Relaxed crystal structures

Hf4CO (P21/c), relaxed in r2SCAN:
{"group": "P2_1/c", "cell": {"a": 6.439, "b": 5.23, "c": 6.412, "beta": 119.2}, "sites": [["Hf", "4e", 0.1645, 0.2395, 0.3381], ["Hf", "4e", 0.3346, 0.7325, 0.6608], ["C", "2a", 0, 0, 0], ["O", "2d", 0.5, 0, 0.5]]}

Hf3C2N (Immm), relaxed in PBEsol:
{"group": "Immm", "cell": {"a": 3.237, "b": 9.71, "c": 4.569}, "sites": [["Hf", "2c", 0.5, 0.5, 0], ["Hf", "4h", 0, 0.3322, 0.5], ["C", "4g", 0, 0.333, 0], ["N", "2a", 0, 0, 0]]}

Hf8C3N2 (R-3m), relaxed in r2SCAN:
{"group": "R-3m", "cell": {"a": 6.486, "c": 15.782}, "sites": [["Hf", "6c", 0, 0, 0.2467], ["Hf", "18h", 0.5032, 0.4968, 0.247], ["C", "9d", 0.5, 0, 0.5], ["N", "3a", 0, 0, 0], ["N", "3b", 0, 0, 0.5]]}
